Relaxed point defects in PtSi (I4/mcm)

Each is one defect in a periodic cell, named by the atoms that it adds and removes. Nearby atoms may have rearranged, and its site needn't be the most stable one. Unless it was free, the lattice is the bulk crystal's, which may come from another functional.

One interstitial He atom (HePt24Si24), relaxed in r2SCAN with the lattice free:
49
Lattice="4.1191 4.1184 -6.9415 0 0 -13.8829 -8.2382 8.237 0" pbc="T T T"
Si 0.973 5.022 -18.502
Pt -2.641 9.661 -18.503
Si 0.972 3.149 -16.188
Si -0.893 5.021 -16.189
Pt 1.492 5.524 -16.188
Pt -2.641 6.756 -16.187
Si -3.143 9.142 -16.189
Pt -5.524 9.654 -16.188
Pt 1.487 2.643 -13.875
Si -0.892 3.153 -13.875
Si 0.976 5.022 -13.875
Pt -1.404 5.533 -13.875
Pt -5.521 6.764 -13.872
Si -3.142 7.275 -13.875
Si -5.01 9.144 -13.875
Pt -2.63 9.654 -13.878
Pt -1.395 2.637 -11.561
Si 0.98 3.157 -11.561
Si -0.892 5.022 -11.561
Pt 1.488 5.534 -11.562
Pt -2.623 6.774 -11.562
Si -5.009 7.276 -11.56
Si -3.144 9.149 -11.562
Pt -5.521 9.656 -11.561
He -4.077 4.09 -10.407
Pt 1.488 2.645 -9.247
Si -0.893 3.156 -9.248
Si 0.98 5.021 -9.247
Pt -1.395 5.542 -9.246
Pt -5.528 6.774 -9.247
Si -3.143 7.277 -9.248
Si -5.008 9.15 -9.247
Pt -2.63 9.657 -9.246
Pt -1.405 2.644 -6.936
Si 0.974 3.155 -6.933
Si -0.894 5.023 -6.933
Pt 1.486 5.534 -6.931
Pt -2.632 6.765 -6.933
Si -5.012 7.277 -6.933
Si -3.143 9.145 -6.934
Pt -5.523 9.656 -6.933
Pt 1.485 2.642 -4.62
Si -0.892 3.15 -4.62
Pt -1.412 5.525 -4.621
Pt -5.524 6.764 -4.621
Si -3.144 7.276 -4.619
Si -5.016 9.142 -4.62
Pt -1.405 2.641 -2.305
Si -5.015 7.277 -2.305
